Relaxed structures: K2CuTiS4

In K2CuTiS4, one S atom in 16 (next to 3 Cu) was replaced by F or Se. All runs used one cell of 32 atoms, in which the atoms and the lattice relaxed.

K2CuTiS4 (P-6m2), spin-polarized, relaxed in PBEsol (GPAW):
{"group": "P-6m2", "cell": {"a": 4.064, "c": 13.222}, "sites": [["Cu", "1b", 0, 0, 0.5], ["K", "2h", "1/3", "2/3", 0.3155], ["S", "1e", "2/3", "1/3", 0], ["S", "1f", "2/3", "1/3", 0.5], ["S", "2g", 0, 0, 0.1704], ["Ti", "1a", 0, 0, 0]]}

F substituting for S (next to 3 Cu) in K2CuTiS4 (P-6m2), 1 in 16, spin-polarized, relaxed in PBEsol (GPAW):
{"group": "P-6m2", "cell": {"a": 8.337, "c": 12.708}, "sites": [["Cu", "1f", "2/3", "1/3", 0.5], ["Cu", "3k", 0.2293, 0.4585, 0.5], ["F", "1b", 0, 0, 0.5], ["K", "2h", "1/3", "2/3", 0.2396], ["K", "6n", 0.3144, 0.1572, 0.3368], ["S", "1a", 0, 0, 0], ["S", "2i", "2/3", "1/3", 0.1777], ["S", "3j", 0.0117, 0.5059, 0], ["S", "3k", 0.5064, 0.0127, 0.5], ["S", "6n", 0.1338, 0.2675, 0.1722], ["Ti", "1e", "2/3", "1/3", 0], ["Ti", "3j", 0.1682, 0.3365, 0]]}

Se substituting for S (next to 3 Cu) in K2CuTiS4 (P-6m2), 1 in 16, spin-polarized, relaxed in PBEsol (GPAW):
{"group": "P-6m2", "cell": {"a": 8.168, "c": 13.25}, "sites": [["Cu", "1f", "2/3", "1/3", 0.5], ["Cu", "3k", 0.1744, 0.3488, 0.5], ["K", "2h", "1/3", "2/3", 0.3076], ["K", "6n", 0.3356, 0.1678, 0.3155], ["S", "1a", 0, 0, 0], ["S", "2i", "2/3", "1/3", 0.17], ["S", "3j", 0.0004, 0.5002, 0], ["S", "3k", 0.5002, 0.0005, 0.5], ["S", "6n", 0.162, 0.324, 0.1698], ["Se", "1b", 0, 0, 0.5], ["Ti", "1e", "2/3", "1/3", 0], ["Ti", "3j", 0.1674, 0.3348, 0]]}
